Relaxed crystal structures

Fe12ZnN4 (Im-3), relaxed in r2SCAN:
{"group": "Im-3", "cell": {"a": 7.181}, "sites": [["Zn", "2a", 0, 0, 0], ["N", "8c", 0.25, 0.25, 0.25], ["Fe", "24g", 0, 0.1751, 0.3205]]}

Fe12NiN4 (Im-3), relaxed in r2SCAN:
{"group": "Im-3", "cell": {"a": 7.164}, "sites": [["Ni", "2a", 0, 0, 0], ["N", "8c", 0.25, 0.25, 0.25], ["Fe", "24g", 0, 0.1731, 0.3176]]}

Fe12GaN4 (Im-3), relaxed in r2SCAN:
{"group": "Im-3", "cell": {"a": 7.188}, "sites": [["Ga", "2a", 0, 0, 0], ["N", "8c", 0.25, 0.25, 0.25], ["Fe", "24g", 0, 0.1751, 0.3195]]}

Fe12CuN4 (Im-3), relaxed in r2SCAN:
{"group": "Im-3", "cell": {"a": 7.168}, "sites": [["Cu", "2a", 0, 0, 0], ["N", "8c", 0.25, 0.25, 0.25], ["Fe", "24g", 0, 0.1739, 0.3199]]}

CaFe4P12 (Im-3), relaxed in r2SCAN:
{"group": "Im-3", "cell": {"a": 7.782}, "sites": [["Ca", "2a", 0, 0, 0], ["Fe", "8c", 0.25, 0.25, 0.25], ["P", "24g", 0, 0.1489, 0.3529]]}

KFe4Bi12 (Im-3), relaxed in r2SCAN:
{"group": "Im-3", "cell": {"a": 9.855}, "sites": [["K", "2a", 0, 0, 0], ["Fe", "8c", 0.25, 0.25, 0.25], ["Bi", "24g", 0, 0.1614, 0.3379]]}
